Relaxed surfaces of WRh2O6 (P42/mnm)

Miller indices refer to the conventional cell with roughly a = 4.7 Å, c = 9.2 Å. A slab's termination, or an adsorbate's site, needn't be the most stable one. Unless it was free, the lattice is the bulk crystal's, which may come from another functional.

A (110) slab (48 O, 16 Rh and 8 W atoms), relaxed in r2SCAN:
72
Lattice="6.5317 0 0 0 9.0951 0 0 0 27.1513" pbc="T T F"
O 0 0 7.425
O 0 3.088 7.379
O 0 6.007 7.379
W 0 4.548 8.452
O 1.995 4.548 8.542
O 4.537 4.548 8.542
O 2.012 1.38 8.618
O 4.52 1.38 8.618
Rh 0 1.488 8.626
Rh 0 7.607 8.626
O 2.012 7.715 8.618
O 4.52 7.715 8.618
Rh 3.266 3.016 8.688
Rh 3.266 6.079 8.688
W 3.266 0 8.941
O 0 3.137 9.889
O 0 5.958 9.889
O 0 0 9.977
O 3.266 0 10.739
O 3.266 3.103 10.676
O 3.266 5.992 10.676
W 0 0 11.909
O 1.276 1.433 11.94
O 5.256 1.433 11.94
Rh 0 3.034 11.866
O 1.318 4.548 11.881
W 3.266 4.548 11.939
O 5.214 4.548 11.881
Rh 0 6.061 11.866
O 1.276 7.662 11.94
O 5.256 7.662 11.94
Rh 3.266 1.559 12.024
Rh 3.266 7.536 12.024
O 3.266 0 13.296
O 3.266 3.146 13.264
O 3.266 5.949 13.264
O 0 0 13.855
O 0 3.146 13.887
O 0 5.949 13.887
Rh 0 1.559 15.128
Rh 0 7.536 15.128
W 3.266 0 15.242
O 1.99 1.433 15.211
O 4.542 1.433 15.211
W 0 4.548 15.212
O 1.99 7.662 15.211
O 4.542 7.662 15.211
Rh 3.266 3.034 15.286
O 1.948 4.548 15.27
O 4.584 4.548 15.27
Rh 3.266 6.061 15.286
O 0 0 16.412
O 0 3.103 16.475
O 0 5.992 16.475
O 3.266 0 17.174
O 3.266 3.137 17.263
O 3.266 5.958 17.263
W 0 0 18.21
O 1.254 1.38 18.533
O 5.278 1.38 18.533
Rh 3.266 1.488 18.525
Rh 0 3.016 18.464
Rh 0 6.079 18.464
Rh 3.266 7.607 18.525
O 1.254 7.715 18.533
O 5.278 7.715 18.533
O 1.271 4.548 18.609
O 5.26 4.548 18.609
W 3.266 4.548 18.699
O 3.266 0 19.726
O 3.266 3.088 19.772
O 3.266 6.007 19.772

A (110) slab (48 O, 16 Rh and 8 W atoms), relaxed in r2SCAN:
72
Lattice="6.5317 0 0 0 9.0951 0 0 0 28.4555" pbc="T T F"
O 0 0 7.345
O 3.266 3.074 8.095
O 3.266 6.021 8.095
W 0 0 9.053
W 3.266 4.548 9.119
O 1.282 4.548 9.217
O 5.25 4.548 9.217
O 1.285 1.424 9.342
O 5.247 1.424 9.342
O 1.285 7.671 9.342
O 5.247 7.671 9.342
Rh 3.266 1.513 9.409
Rh 0 3 9.387
Rh 0 6.095 9.387
Rh 3.266 7.582 9.409
O 3.266 3.14 10.612
O 3.266 5.955 10.612
O 3.266 0 10.673
O 0 0 11.317
O 0 3.118 11.304
O 0 5.977 11.304
W 3.266 0 12.621
O 1.99 1.426 12.588
O 4.541 1.426 12.588
Rh 0 1.512 12.555
Rh 3.266 3.025 12.552
O 1.952 4.548 12.585
O 4.579 4.548 12.585
Rh 3.266 6.071 12.552
Rh 0 7.583 12.555
O 1.99 7.67 12.588
O 4.541 7.67 12.588
W 0 4.548 12.655
O 0 0 13.887
O 0 3.138 13.878
O 0 5.957 13.878
O 3.266 0 14.569
O 3.266 3.138 14.578
O 3.266 5.957 14.578
W 0 0 15.835
W 3.266 4.548 15.801
O 1.275 1.426 15.867
O 5.256 1.426 15.867
Rh 3.266 1.512 15.9
Rh 0 3.025 15.903
O 1.314 4.548 15.871
O 5.218 4.548 15.871
Rh 0 6.071 15.903
Rh 3.266 7.583 15.9
O 1.275 7.67 15.867
O 5.256 7.67 15.867
O 3.266 0 17.138
O 3.266 3.118 17.151
O 3.266 5.977 17.151
O 0 0 17.782
O 0 3.14 17.844
O 0 5.955 17.844
Rh 0 1.513 19.046
Rh 0 7.582 19.046
O 1.981 1.424 19.113
O 4.551 1.424 19.113
Rh 3.266 3 19.069
Rh 3.266 6.095 19.069
O 1.981 7.671 19.113
O 4.551 7.671 19.113
O 1.984 4.548 19.239
O 4.548 4.548 19.239
W 0 4.548 19.336
W 3.266 0 19.402
O 0 3.074 20.36
O 0 6.021 20.36
O 3.266 0 21.11

A (100) slab (36 O, 12 Rh and 6 W atoms), relaxed in r2SCAN:
54
Lattice="4.6186 0 0 0 9.0951 0 0 0 28.1347" pbc="T T F"
O 0.707 1.404 7.291
O 0.707 7.691 7.291
O 0.683 4.548 7.377
W 0.245 0 8.329
Rh 4.604 3.045 8.316
Rh 4.604 6.051 8.316
O 3.69 1.37 9.125
O 3.69 7.725 9.125
O 3.681 4.548 9.243
O 1.475 0 9.666
O 1.398 3.111 9.682
O 1.398 5.985 9.682
Rh 2.37 1.53 10.589
W 2.297 4.548 10.614
Rh 2.37 7.566 10.589
O 3.303 0 11.503
O 3.225 3.118 11.498
O 3.225 5.977 11.498
O 0.955 1.423 12.022
O 0.929 4.548 11.983
O 0.955 7.672 12.022
W 0.045 0 12.919
Rh 0.017 3.013 12.911
Rh 0.017 6.083 12.911
O 3.731 1.416 13.811
O 3.706 4.548 13.82
O 3.731 7.68 13.811
O 1.397 0 14.315
O 1.422 3.132 14.323
O 1.422 5.963 14.323
Rh 2.326 1.535 15.224
W 2.355 4.548 15.216
Rh 2.326 7.56 15.224
O 3.264 3.125 16.113
O 3.264 5.971 16.113
O 3.238 0 16.152
O 0.916 1.43 16.636
O 0.994 4.548 16.632
O 0.916 7.666 16.636
W 4.606 0 17.521
Rh 0.06 3.018 17.546
Rh 0.06 6.077 17.546
O 3.708 1.437 18.453
O 3.784 4.548 18.469
O 3.708 7.658 18.453
O 1.372 0 18.892
O 1.381 3.177 19.01
O 1.381 5.918 19.01
Rh 2.295 1.503 19.818
W 2.554 4.548 19.805
Rh 2.295 7.592 19.818
O 2.992 0 20.757
O 3.016 3.144 20.843
O 3.016 5.952 20.843

A (210) slab (60 O, 20 Rh and 10 W atoms), relaxed in r2SCAN with the first 36 atoms held:
90
Lattice="9.0951 0 0 0 10.3275 0 0 0 25.6878" pbc="T T F"
Rh 1.53 1.033 10.882
W 4.548 1.033 10.882
Rh 7.565 1.033 10.882
O 1.419 2.918 11.51
O 4.548 2.891 11.501
O 7.676 2.918 11.51
O 0 7.643 11.707
O 3.128 7.634 11.734
O 5.967 7.634 11.734
W 0 4.131 11.914
Rh 3.018 4.131 11.914
Rh 6.077 4.131 11.914
O 0 0.619 12.121
O 3.128 0.628 12.095
O 5.967 0.628 12.095
O 1.419 5.344 12.319
O 7.676 5.344 12.319
O 4.548 5.371 12.328
Rh 1.53 7.229 12.947
W 4.548 7.229 12.947
Rh 7.565 7.229 12.947
O 1.419 9.114 13.575
O 4.548 9.088 13.567
O 7.676 9.114 13.575
O 0 3.512 13.773
O 3.128 3.503 13.799
O 5.967 3.503 13.799
W 0 0 13.98
Rh 3.018 0 13.98
Rh 6.077 0 13.98
O 0 6.816 14.187
O 3.128 6.825 14.16
O 5.967 6.825 14.16
O 1.419 1.213 14.384
O 4.548 1.24 14.393
O 7.676 1.213 14.384
O 1.403 1.042 7.182
O 7.692 1.042 7.182
O 4.548 1.114 7.255
O 3.096 5.552 7.623
O 5.999 5.552 7.623
O 0 5.585 7.669
Rh 3.04 2.139 7.812
Rh 6.055 2.139 7.812
W 0 1.92 7.913
O 1.361 3.308 8.147
O 7.735 3.308 8.147
O 4.548 3.344 8.218
W 4.548 5.27 8.669
Rh 1.483 5.165 8.794
Rh 7.612 5.165 8.794
O 4.548 7.119 9.336
O 1.4 7.119 9.358
O 7.695 7.119 9.358
O 3.114 1.453 9.64
O 5.981 1.453 9.64
O 0 1.384 9.655
Rh 3.015 8.284 9.85
Rh 6.08 8.284 9.85
O 3.11 4.802 10.026
O 5.985 4.802 10.026
W 0 8.192 10.004
O 0 4.772 10.088
O 1.386 9.502 10.145
O 7.709 9.502 10.145
O 4.548 9.537 10.198
Rh 1.499 3.087 15.016
Rh 7.596 3.087 15.016
W 4.548 3.032 15.172
O 4.548 4.918 15.754
O 1.374 4.961 15.753
O 7.722 4.961 15.753
O 0 9.629 15.78
W 0 6.266 15.894
O 3.179 9.694 15.857
O 5.916 9.694 15.857
Rh 2.983 6.14 16.078
Rh 6.112 6.14 16.078
O 0 2.674 16.152
O 3.098 2.674 16.201
O 5.997 2.674 16.201
O 1.386 7.353 16.639
O 7.709 7.353 16.639
O 4.548 7.28 16.687
Rh 1.512 9.32 17.042
Rh 7.583 9.32 17.042
W 4.548 9.057 17.126
O 0 9.273 18.192
O 3.152 9.205 18.264
O 5.943 9.205 18.264

A (211) slab (72 O, 24 Rh and 12 W atoms), relaxed in r2SCAN:
108
Lattice="10.2006 0 0 4.1824 9.4427 0 0 0 27.8064" pbc="T T F"
O 6.354 7.774 7.497
O 8.854 1.783 7.825
O 9.086 6.816 7.93
O 6.861 5.176 8.208
Rh 7.775 3.464 8.332
Rh 4.604 8.187 8.398
W 7.434 6.87 8.633
O 0.902 0.603 8.672
O 9.606 4.062 8.736
O 11.757 5.558 8.771
W 10.105 2.226 9.051
O 13.05 8.439 9.225
O 1.704 2.839 9.338
O 4.225 4.214 9.346
O 7.871 8.785 9.402
Rh 2.696 1.044 9.524
Rh 10.012 5.845 9.505
O 5.446 7.134 9.702
O 6.761 2.955 10.025
O 4.489 1.628 10.138
Rh 2.383 4.572 10.17
O 8.119 6.2 10.33
O 10.616 7.576 10.259
Rh 9.564 9.291 10.289
O 9.542 1.833 10.719
W 5.046 3.459 10.755
O 2.915 6.316 10.938
W 12.377 8.078 10.87
O 7.222 0.32 11.011
O 10.805 4.865 11.048
O 2.169 0.646 11.359
O 5.756 5.139 11.433
Rh 4.79 6.922 11.522
Rh 7.722 2.141 11.613
O 3.443 3.622 11.744
O 13.999 8.702 11.703
O 8.867 8.983 12.043
O 8.496 3.899 12.161
Rh 7.54 5.734 12.163
O 6.574 7.506 12.241
Rh 10.547 1.003 12.289
O 5.933 2.524 12.361
O 11.688 7.712 12.741
O 11.09 2.851 12.83
W 10.148 4.553 12.853
O 9.378 6.278 12.934
W 7.159 9.254 12.928
O 8.763 1.323 13.152
O 4.257 6.474 13.445
O 3.608 1.536 13.52
Rh 2.702 3.324 13.581
O 11.858 5.064 13.579
Rh 9.916 8.083 13.552
O 1.312 0.092 13.809
O 6.798 5.352 13.997
O 6.452 0.381 14.227
Rh 5.407 2.121 14.225
O 4.501 3.908 14.286
Rh 12.576 6.804 14.254
O 8.035 8.413 14.361
O 9.547 4.121 14.654
W 5.133 5.633 14.878
O 13.115 8.609 14.873
W 8.162 0.891 14.954
O 7.22 2.593 14.976
O 10.805 7.175 15.066
O 2.176 2.92 15.445
Rh 7.763 4.442 15.517
O 9.814 1.546 15.646
O 5.718 7.381 15.565
Rh 4.752 9.153 15.643
O 3.425 5.904 15.764
O 4.666 1.822 16.063
O 8.493 6.185 16.103
Rh 10.588 3.303 16.193
Rh 7.502 7.965 16.284
O 2.353 0.305 16.373
O 5.94 4.798 16.448
O 7.505 0.579 16.758
O 11.088 5.124 16.795
W 10.115 6.809 16.937
O 9.377 8.571 16.868
W 3.064 1.986 17.052
O 8.769 3.611 17.087
Rh 2.728 5.597 17.517
O 11.876 7.311 17.548
O 4.173 8.687 17.477
Rh 5.727 0.872 17.637
O 3.62 3.816 17.668
O 1.348 2.489 17.782
O 6.846 7.753 18.104
Rh 5.414 4.4 18.283
Rh 12.481 9.042 18.301
O 4.42 6.102 18.405
O 3.885 1.23 18.461
O 6.405 2.606 18.468
O 9.442 6.448 18.581
W 8.205 3.218 18.755
O 10.736 9.329 19.035
O 8.705 1.383 19.071
O 7.208 4.841 19.135
W 4.858 8.017 19.173
Rh 7.688 6.7 19.409
Rh 10.535 1.981 19.475
O 1.248 0.269 19.598
O 13.407 8.071 19.877
O 9.457 3.661 19.982
O 5.938 7.113 20.309
